Relaxed structures: P63/mmc ZrNi3(10-10) on Fm-3m TiN(100)

4 cells of ZrNi3(10-10) on 10 of TiN(100), with [0001] along [001]; the film is strained by +0.8% and −0.7% in the plane and +0.1% along its normal. The learned potential PET-MAD placed the film on the substrate, for up to three pairs of terminations. DFT then relaxed up to 6 Å on each side of the interface, with the rest of the substrate held and the rest of the film rigid, and the same atoms of each slab alone.

The interface (60 N, 72 Ni, 60 Ti and 24 Zr atoms), relaxed in r2SCAN+rVV10:
216
Lattice="2.9929 2.9929 0 -14.9645 14.9645 0 0 0 38.4" pbc="T T F"
N 0.001 0 6.838
N -2.991 2.993 6.838
N 0.001 2.993 6.838
N -5.984 5.985 6.838
N -2.991 5.985 6.838
N -8.977 8.978 6.838
N -5.984 8.978 6.838
N -11.97 11.971 6.838
N -8.977 11.971 6.838
N -11.97 14.964 6.838
Ti 1.497 1.494 7.021
Ti -1.496 4.487 7.021
Ti 1.497 4.487 7.021
Ti -4.489 7.48 7.021
Ti -1.496 7.48 7.021
Ti -7.482 10.473 7.021
Ti -4.489 10.473 7.021
Ti -10.475 13.466 7.021
Ti -7.482 13.466 7.021
Ti -10.475 16.459 7.021
N 1.496 1.495 9.002
Ti -0.002 2.991 9.022
Ti 2.991 2.991 9.022
N -1.497 4.488 9.002
N 1.496 4.488 9.002
Ti -2.995 5.984 9.022
Ti -0.002 5.984 9.022
N -4.49 7.48 9.002
N -1.497 7.48 9.002
Ti -5.988 8.977 9.022
Ti -2.995 8.977 9.022
N -7.482 10.473 9.002
N -4.49 10.473 9.002
Ti -8.981 11.97 9.022
Ti -5.988 11.969 9.022
N -10.475 13.466 9.002
N -7.482 13.466 9.002
Ti -11.974 14.962 9.022
Ti -8.981 14.962 9.022
N -10.475 16.459 9.002
Ti 1.494 1.496 11.102
N 0 2.992 11.132
N 2.992 2.992 11.132
Ti -1.499 4.489 11.102
Ti 1.494 4.489 11.102
N -2.993 5.984 11.132
N 0 5.984 11.132
Ti -4.492 7.482 11.102
Ti -1.499 7.482 11.102
N -5.986 8.977 11.132
N -2.993 8.977 11.132
Ti -7.485 10.475 11.102
Ti -4.492 10.475 11.102
N -8.979 11.97 11.132
N -5.986 11.97 11.132
Ti -10.478 13.468 11.102
Ti -7.485 13.468 11.102
N -11.972 14.963 11.132
N -8.979 14.963 11.132
Ti -10.478 16.461 11.102
N 1.489 1.502 13.248
N -1.497 4.488 13.248
Ti -2.997 5.989 13.243
N -4.487 7.477 13.2
N -1.494 7.478 13.239
Ti -5.978 8.969 13.219
Ti -2.987 8.97 13.217
N -7.485 10.476 13.198
N -4.488 10.472 13.201
Ti -8.993 11.983 13.221
Ti -5.991 11.975 13.2
N -10.484 13.475 13.197
N -7.49 13.474 13.205
Ti -11.978 14.968 13.25
Ti -8.989 14.972 13.215
N -10.486 16.469 13.24
Ti 0.001 2.99 13.252
Ti 2.976 3.008 13.271
N 1.494 4.49 13.262
Ti 0.007 5.977 13.277
Ti -4.488 7.48 15.302
N -5.989 8.98 15.325
Ti -7.485 10.476 15.295
Ti -4.483 10.467 15.285
N -8.981 11.972 15.335
N -5.989 11.973 15.311
Ti -10.483 13.474 15.298
Ti -7.494 13.478 15.296
Ti 1.477 1.515 15.399
N -0.009 2.999 15.441
N 2.988 2.996 15.421
Ti -1.492 4.484 15.406
Ti 1.485 4.499 15.435
N -3 5.991 15.395
N -0.011 5.995 15.391
Ti -1.519 7.503 15.368
N -3 8.984 15.363
N -11.979 14.969 15.39
N -8.981 14.964 15.357
Ti -10.469 16.452 15.366
Ti -5.996 8.988 17.346
N -7.482 10.473 17.344
Ti -0.055 6.04 17.427
N -4.537 7.528 17.403
N -1.526 7.51 17.449
N -4.516 10.5 17.368
Ti -8.973 11.964 17.355
Ti -5.98 11.964 17.387
N -10.442 13.434 17.384
N -7.462 13.446 17.387
N -10.451 16.435 17.423
N -1.542 4.534 17.54
N 1.461 4.524 17.526
Ti -3.095 6.086 17.546
Ti -3.028 9.013 17.531
Ti -11.894 14.886 17.494
Ti -8.963 14.947 17.538
N -13.44 16.431 17.536
Ti -11.946 17.931 17.513
Ti 0.032 2.96 17.811
Ni -10.137 10.137 19.262
Ni -7.444 10.437 19.273
Ni -4.735 10.72 19.252
Ni -13.503 13.503 19.346
Ni -2.077 2.076 19.442
Ni -4.344 4.344 19.366
Ni -0.463 0.463 19.789
Ni -6.024 6.023 19.835
Ni -11.799 11.799 19.833
Zr -1.707 4.7 19.979
Ni -11.173 14.166 20.223
Zr -13.015 16.007 20.176
Ni -3.617 6.61 20.263
Ni 0.121 2.872 20.362
Zr -5.526 8.519 20.419
Zr -9.278 12.271 20.479
Zr -8.91 8.911 21.505
Ni -3.278 3.278 21.769
Zr -1.45 1.45 21.922
Zr -5.107 5.108 21.895
Zr -12.709 12.71 21.887
Ni -14.526 14.526 21.944
Ni -7.063 7.063 21.959
Ni -10.76 10.76 21.984
Ni 1.085 1.908 22.638
Ni -0.954 3.947 22.61
Ni -2.621 5.614 22.597
Ni -6.439 9.433 22.65
Ni -4.672 7.665 22.668
Ni -8.381 11.375 22.666
Ni -10.161 13.154 22.681
Ni -12.184 15.177 22.652
Ni -2.447 2.447 24.038
Ni -4.138 4.139 24.029
Ni -7.942 7.942 24.008
Ni -9.875 9.876 24.02
Ni -0.416 0.417 24.073
Ni -6.192 6.192 24.058
Ni -11.629 11.63 24.067
Ni -13.662 13.662 24.075
Ni -1.8 4.793 24.762
Ni -5.541 8.534 24.762
Ni -9.282 12.275 24.762
Ni -13.024 16.016 24.762
Zr 0.071 2.923 24.858
Zr -3.67 6.664 24.858
Zr -7.411 10.405 24.858
Zr -11.152 14.147 24.858
Zr -0.304 6.289 26.387
Zr -4.045 10.03 26.387
Zr -7.786 13.772 26.387
Zr -11.528 17.513 26.387
Ni -1.426 1.426 26.482
Ni -5.167 5.168 26.482
Ni -8.908 8.909 26.482
Ni -12.649 12.65 26.482
Ni 0.936 2.057 27.184
Ni -0.796 3.788 27.185
Ni -2.805 5.798 27.184
Ni -4.537 7.529 27.185
Ni -6.546 9.539 27.184
Ni -8.278 11.271 27.185
Ni -10.287 13.28 27.184
Ni -12.019 15.012 27.185
Ni -0.567 0.568 28.597
Ni -2.285 2.285 28.597
Ni -4.308 4.309 28.597
Ni -6.026 6.026 28.597
Ni -8.049 8.05 28.597
Ni -9.767 9.767 28.597
Ni -11.79 11.791 28.597
Ni -13.508 13.508 28.597
Ni 0.071 2.923 29.301
Ni -3.67 6.664 29.301
Ni -7.411 10.406 29.301
Ni -11.152 14.147 29.301
Zr -1.799 4.794 29.425
Zr -5.54 8.535 29.425
Zr -9.281 12.276 29.425
Zr -13.022 16.017 29.425
Zr -1.425 1.427 30.926
Zr -5.167 5.169 30.926
Zr -8.908 8.91 30.926
Zr -12.649 12.651 30.926
Ni -3.295 3.298 31.025
Ni -7.036 7.039 31.025
Ni -10.777 10.78 31.025
Ni -14.519 14.521 31.025
Ni 1.073 1.921 31.627
Ni -0.93 3.924 31.626
Ni -2.668 5.662 31.627
Ni -4.671 7.665 31.626
Ni -6.41 9.403 31.627
Ni -8.412 11.406 31.626
Ni -10.151 13.144 31.627
Ni -12.153 15.147 31.626

The strained slab of P63/mmc ZrNi3(10-10) alone (72 Ni and 24 Zr atoms), relaxed in r2SCAN+rVV10:
96
Lattice="2.9929 2.9929 0 -14.9645 14.9645 0 0 0 25.6" pbc="T T F"
Ni -0.562 0.565 6.758
Ni -2.309 2.312 6.758
Ni -4.303 4.307 6.758
Ni -6.05 6.053 6.758
Ni -8.045 8.048 6.758
Ni -9.791 9.794 6.758
Ni -11.786 11.789 6.758
Ni -13.532 13.535 6.758
Ni 0.061 2.935 7.298
Ni -3.68 6.676 7.298
Ni -7.421 10.417 7.298
Ni -11.162 14.158 7.298
Zr -1.81 4.806 7.516
Zr -5.551 8.547 7.516
Zr -9.292 12.288 7.516
Zr -13.033 16.029 7.516
Zr -1.435 1.438 8.967
Zr -5.177 5.18 8.967
Zr -8.918 8.921 8.967
Zr -12.659 12.662 8.967
Ni -3.306 3.309 9.107
Ni -7.047 7.05 9.107
Ni -10.788 10.791 9.107
Ni -14.53 14.533 9.107
Ni 1.069 1.927 9.831
Ni -0.947 3.943 9.831
Ni -2.672 5.668 9.831
Ni -4.688 7.684 9.831
Ni -6.414 9.409 9.831
Ni -8.429 11.425 9.831
Ni -10.155 13.15 9.831
Ni -12.17 15.166 9.831
Ni -0.431 0.433 11.228
Ni -2.441 2.443 11.229
Ni -4.172 4.175 11.228
Ni -6.182 6.185 11.228
Ni -7.913 7.916 11.228
Ni -9.923 9.926 11.229
Ni -11.654 11.657 11.228
Ni -13.664 13.667 11.228
Ni -1.81 4.805 11.939
Ni -5.551 8.546 11.939
Ni -9.293 12.287 11.939
Ni -13.034 16.028 11.939
Zr 0.061 2.935 12.036
Zr -3.68 6.676 12.036
Zr -7.421 10.418 12.036
Zr -11.162 14.159 12.036
Zr -3.307 3.308 13.564
Zr -7.048 7.05 13.564
Zr -10.789 10.791 13.564
Zr -14.53 14.532 13.564
Ni -1.436 1.439 13.66
Ni -5.177 5.18 13.66
Ni -8.918 8.921 13.66
Ni -12.659 12.662 13.66
Ni 0.926 2.069 14.362
Ni -0.806 3.8 14.362
Ni -2.815 5.81 14.362
Ni -4.547 7.541 14.362
Ni -6.556 9.552 14.362
Ni -8.288 11.283 14.362
Ni -10.297 13.293 14.362
Ni -12.029 15.024 14.362
Ni -0.577 0.58 15.775
Ni -2.295 2.297 15.775
Ni -4.318 4.321 15.775
Ni -6.036 6.038 15.775
Ni -8.059 8.062 15.775
Ni -9.777 9.779 15.775
Ni -11.8 11.803 15.775
Ni -13.518 13.521 15.775
Ni 0.061 2.936 16.479
Ni -3.68 6.677 16.479
Ni -7.421 10.418 16.479
Ni -11.162 14.159 16.479
Zr -1.809 4.806 16.602
Zr -5.55 8.547 16.602
Zr -9.291 12.288 16.602
Zr -13.032 16.029 16.602
Zr -1.435 1.44 18.104
Zr -5.177 5.181 18.104
Zr -8.918 8.922 18.104
Zr -12.659 12.663 18.104
Ni -3.305 3.31 18.202
Ni -7.046 7.051 18.202
Ni -10.787 10.792 18.202
Ni -14.529 14.533 18.202
Ni 1.063 1.933 18.805
Ni -0.94 3.936 18.804
Ni -2.678 5.674 18.805
Ni -4.681 7.677 18.804
Ni -6.419 9.415 18.805
Ni -8.422 11.418 18.804
Ni -10.161 13.156 18.805
Ni -12.163 15.159 18.804

The interface (60 N, 72 Ni, 60 Ti and 24 Zr atoms), relaxed in r2SCAN+rVV10:
216
Lattice="2.9929 2.9929 0 -14.9645 14.9645 0 0 0 38.4" pbc="T T F"
N 0.001 0 6.792
N -2.991 2.993 6.792
N 0.001 2.993 6.792
N -5.984 5.985 6.792
N -2.991 5.985 6.792
N -8.977 8.978 6.792
N -5.984 8.978 6.792
N -11.97 11.971 6.792
N -8.977 11.971 6.792
N -11.97 14.964 6.792
Ti 1.497 1.494 6.975
Ti -1.496 4.487 6.975
Ti 1.497 4.487 6.975
Ti -4.489 7.48 6.975
Ti -1.496 7.48 6.975
Ti -7.482 10.473 6.975
Ti -4.489 10.473 6.975
Ti -10.475 13.466 6.975
Ti -7.482 13.466 6.975
Ti -10.475 16.459 6.975
N 1.496 1.495 8.955
Ti -0.002 2.991 8.976
Ti 2.991 2.991 8.976
N -1.497 4.488 8.955
N 1.496 4.488 8.955
Ti -2.995 5.984 8.976
Ti -0.002 5.984 8.976
N -4.49 7.48 8.955
N -1.497 7.48 8.955
Ti -5.988 8.977 8.976
Ti -2.995 8.977 8.976
N -7.482 10.473 8.955
N -4.49 10.473 8.955
Ti -8.981 11.97 8.976
Ti -5.988 11.969 8.976
N -10.475 13.466 8.955
N -7.482 13.466 8.955
Ti -11.974 14.962 8.976
Ti -8.981 14.962 8.976
N -10.475 16.459 8.955
Ti 1.494 1.496 11.056
N 0 2.992 11.085
N 2.992 2.992 11.085
Ti -1.499 4.489 11.056
Ti 1.494 4.489 11.056
N -2.993 5.984 11.085
N 0 5.984 11.085
Ti -4.492 7.482 11.056
Ti -1.499 7.482 11.056
N -5.986 8.977 11.085
N -2.993 8.977 11.085
Ti -7.485 10.475 11.056
Ti -4.492 10.475 11.056
N -8.979 11.97 11.085
N -5.986 11.97 11.085
Ti -10.478 13.468 11.056
Ti -7.485 13.468 11.056
N -11.972 14.963 11.085
N -8.979 14.963 11.085
Ti -10.478 16.461 11.056
N -1.499 7.482 13.147
N -10.477 16.459 13.146
Ti 0.005 0.011 13.199
N -1.482 1.512 13.177
N 1.504 1.506 13.171
Ti -2.983 2.999 13.199
Ti 0.013 3.007 13.22
N -1.488 4.499 13.171
Ti -2.995 5.983 13.193
N -4.505 7.476 13.166
Ti -6.007 8.964 13.201
Ti -3.01 8.976 13.205
N -7.502 10.457 13.185
N -4.509 10.461 13.169
Ti -8.995 11.952 13.201
Ti -6.005 11.954 13.22
N -7.498 13.45 13.169
N -10.483 13.455 13.166
Ti -8.982 14.949 13.205
Ti -11.976 14.965 13.193
Ti -4.485 4.49 15.244
Ti -13.469 13.474 15.244
N 0.015 0.025 15.349
Ti 1.496 1.521 15.263
Ti -1.442 1.552 15.325
N -2.969 3.01 15.349
N 0.044 3.038 15.297
Ti -1.473 4.489 15.264
N -2.991 5.98 15.264
Ti -4.519 7.458 15.293
N -6.022 8.942 15.342
N -3.015 8.952 15.321
Ti -7.527 10.432 15.344
Ti -4.522 10.441 15.291
N -9.017 11.938 15.342
N -6.028 11.931 15.341
Ti -10.5 13.44 15.293
Ti -7.519 13.437 15.291
N -9.006 14.944 15.322
N -11.978 14.968 15.264
Ti 0.143 3.135 17.273
Ti -2.927 5.96 17.253
N -1.502 7.468 17.321
N -4.535 10.395 17.326
N -7.564 13.425 17.326
Ti -11.999 15.033 17.252
N -10.49 16.458 17.321
Ti -3.06 8.933 17.381
Ti -6.063 11.896 17.38
Ti -9.025 14.899 17.382
N -1.383 1.611 17.482
Ti -3.036 3.054 17.468
N -1.476 4.528 17.518
N -4.477 7.388 17.471
Ti -5.977 8.885 17.508
N -7.552 10.407 17.509
Ti -9.074 11.983 17.506
N -10.571 13.482 17.471
Ti -14.904 14.924 17.47
N -13.43 16.483 17.516
Ni -2.18 4.6 19.448
Ni -13.363 15.785 19.446
Zr -0.769 2.232 19.663
Zr -4.134 6.649 19.708
Zr -7.671 10.292 19.745
Zr -11.316 13.829 19.708
Ni -5.914 8.45 19.909
Ni -9.514 12.049 19.908
Ni -1.552 6.984 20.322
Ni -10.981 16.412 20.322
Ni 2.163 2.944 20.398
Ni -0.056 5.162 20.399
Ni -3.556 9.065 20.404
Ni -5.217 10.758 20.426
Ni -7.206 12.747 20.426
Ni -8.9 14.407 20.404
Ni -2.992 5.405 21.71
Ni -12.56 14.972 21.709
Ni 0.633 1.629 21.77
Ni -1.371 3.633 21.772
Ni -5.025 7.462 21.927
Ni -10.502 12.938 21.927
Ni -6.769 9.223 21.962
Ni -8.741 11.195 21.961
Ni -0.704 6.052 22.529
Ni -11.912 17.261 22.528
Zr 1.126 4.126 22.591
Zr -2.518 7.925 22.574
Ni -4.398 9.818 22.579
Zr -6.261 11.704 22.632
Ni -8.146 13.566 22.579
Zr -10.039 15.446 22.574
Zr -2.185 4.561 24.138
Zr -13.403 15.779 24.138
Ni -0.33 2.67 24.249
Zr -5.911 8.309 24.207
Zr -9.656 12.053 24.207
Ni -4.039 6.434 24.251
Ni -7.778 10.186 24.273
Ni -11.531 13.925 24.251
Ni 2.056 3.325 24.957
Ni 0.323 5.052 24.957
Ni -1.685 7.067 24.957
Ni -3.418 8.794 24.957
Ni -5.426 10.808 24.957
Ni -7.16 12.535 24.957
Ni -9.167 14.549 24.957
Ni -10.901 16.276 24.957
Ni 0.56 1.83 26.372
Ni -1.173 3.557 26.373
Ni -3.181 5.571 26.372
Ni -4.914 7.298 26.373
Ni -6.922 9.312 26.372
Ni -8.656 11.04 26.373
Ni -10.664 13.053 26.372
Ni -12.397 14.781 26.373
Ni 1.19 4.19 27.078
Zr -0.68 6.061 27.149
Ni -2.551 7.932 27.078
Zr -4.421 9.802 27.149
Ni -6.292 11.673 27.078
Zr -8.162 13.543 27.149
Ni -10.033 15.414 27.078
Zr -11.903 17.284 27.149
Zr -0.306 2.695 28.739
Zr -4.047 6.436 28.739
Zr -7.789 10.178 28.739
Zr -11.53 13.919 28.739
Ni -2.177 4.566 28.763
Ni -5.919 8.307 28.763
Ni -9.66 12.048 28.763
Ni -13.401 15.789 28.763
Ni 2.175 3.207 29.468
Ni 0.207 5.176 29.466
Ni -1.566 6.948 29.468
Ni -3.534 8.917 29.466
Ni -5.307 10.689 29.468
Ni -7.275 12.658 29.466
Ni -9.048 14.43 29.468
Ni -11.016 16.399 29.466
Ni 0.715 1.676 30.933
Ni -1.324 3.716 30.933
Ni -3.026 5.417 30.933
Ni -5.066 7.457 30.933
Ni -6.767 9.158 30.933
Ni -8.807 11.199 30.933
Ni -10.509 12.9 30.933
Ni -12.548 14.94 30.933
Ni -0.677 6.062 31.49
Ni -4.418 9.803 31.49
Ni -8.159 13.545 31.49
Ni -11.9 17.286 31.49
Zr 1.193 4.193 31.643
Zr -2.548 7.934 31.643
Zr -6.289 11.675 31.643
Zr -10.03 15.416 31.643

The strained slab of P63/mmc ZrNi3(10-10) alone (72 Ni and 24 Zr atoms), relaxed in r2SCAN+rVV10:
96
Lattice="2.9929 2.9929 0 -14.9645 14.9645 0 0 0 25.6" pbc="T T F"
Zr -0.358 2.642 6.819
Zr -4.099 6.383 6.819
Zr -7.84 10.124 6.819
Zr -11.581 13.866 6.819
Ni -2.228 4.512 6.986
Ni -5.969 8.253 6.986
Ni -9.71 11.994 6.986
Ni -13.452 15.735 6.986
Ni 2.157 3.119 7.53
Ni 0.118 5.158 7.53
Ni -1.584 6.86 7.53
Ni -3.623 8.899 7.53
Ni -5.325 10.601 7.53
Ni -7.364 12.64 7.53
Ni -9.066 14.342 7.53
Ni -11.106 16.381 7.53
Ni 0.624 1.657 8.998
Ni -1.343 3.625 8.999
Ni -3.117 5.398 8.998
Ni -5.085 7.366 8.999
Ni -6.858 9.139 8.998
Ni -8.826 11.107 8.999
Ni -10.599 12.88 8.998
Ni -12.567 14.849 8.999
Zr 1.137 4.138 9.725
Ni -0.734 6.008 9.698
Zr -2.605 7.879 9.725
Ni -4.475 9.749 9.698
Zr -6.346 11.62 9.725
Ni -8.216 13.491 9.698
Zr -10.087 15.361 9.725
Ni -11.958 17.232 9.698
Zr -2.23 4.511 11.313
Zr -5.971 8.252 11.313
Zr -9.712 11.993 11.313
Zr -13.454 15.734 11.313
Ni -0.36 2.64 11.388
Ni -4.101 6.381 11.388
Ni -7.842 10.123 11.388
Ni -11.583 13.864 11.388
Ni 2.004 3.273 12.093
Ni 0.27 5 12.093
Ni -1.738 7.014 12.093
Ni -3.471 8.741 12.093
Ni -5.479 10.755 12.093
Ni -7.212 12.482 12.093
Ni -9.22 14.496 12.093
Ni -10.953 16.223 12.093
Ni 0.507 1.778 13.508
Ni -1.226 3.505 13.509
Ni -3.234 5.519 13.508
Ni -4.967 7.246 13.509
Ni -6.975 9.26 13.508
Ni -8.708 10.987 13.509
Ni -10.716 13.001 13.508
Ni -12.449 14.728 13.509
Ni 1.138 4.138 14.214
Ni -2.604 7.879 14.214
Ni -6.345 11.62 14.214
Ni -10.086 15.361 14.214
Zr -0.733 6.008 14.285
Zr -4.474 9.749 14.285
Zr -8.215 13.49 14.285
Zr -11.956 17.232 14.285
Zr -0.359 2.643 15.874
Ni -2.23 4.513 15.899
Zr -4.1 6.384 15.874
Ni -5.971 8.254 15.899
Zr -7.841 10.125 15.874
Ni -9.712 11.995 15.899
Zr -11.582 13.866 15.874
Ni -13.453 15.736 15.899
Ni 2.123 3.154 16.604
Ni 0.155 5.123 16.602
Ni -1.619 6.895 16.604
Ni -3.586 8.864 16.602
Ni -5.36 10.636 16.604
Ni -7.328 12.606 16.602
Ni -9.101 14.378 16.604
Ni -11.069 16.347 16.602
Ni 0.662 1.623 18.069
Ni -1.377 3.664 18.069
Ni -3.079 5.365 18.069
Ni -5.118 7.405 18.069
Ni -6.82 9.106 18.069
Ni -8.859 11.146 18.069
Ni -10.561 12.847 18.069
Ni -12.601 14.887 18.069
Ni -0.729 6.01 18.626
Ni -4.471 9.751 18.626
Ni -8.212 13.492 18.626
Ni -11.953 17.233 18.626
Zr 1.14 4.14 18.779
Zr -2.601 7.881 18.779
Zr -6.342 11.623 18.779
Zr -10.083 15.364 18.779
